Relaxed structures from a DFT study of the gas-phase protolysis NiCl2 + CH3OH → Ni(CH3O)Cl + HCl

They can include metastable forms and fragments. Learned potentials proposed many of the starting structures.

A free molecule (1 C, 1 Cl, 3 H, 1 Ni and 1 O atoms, triplet), relaxed in ωB97X-D3(BJ):
7
pbc="F F F"
Ni 1.459 -0.758 0.789
C -0.999 0.476 -0.384
H -1.322 1.456 0.006
H -1.888 -0.171 -0.481
H -0.559 0.622 -1.386
O -0.077 -0.107 0.492
Cl 3.385 -1.518 0.963

The reactants' complex (1 C, 2 Cl, 4 H, 1 Ni and 1 O atoms, triplet), relaxed in ωB97X-D3(BJ):
9
pbc="F F F"
Ni 1.424 -0.463 1.012
Cl 2.299 -1.388 -0.688
Cl 0.815 -0.204 3.044
C -0.812 0.23 -0.928
H -1.385 -0.692 -0.747
H -1.483 1.043 -1.243
H -0.056 0.044 -1.699
O -0.098 0.631 0.257
H -0.704 0.799 0.993
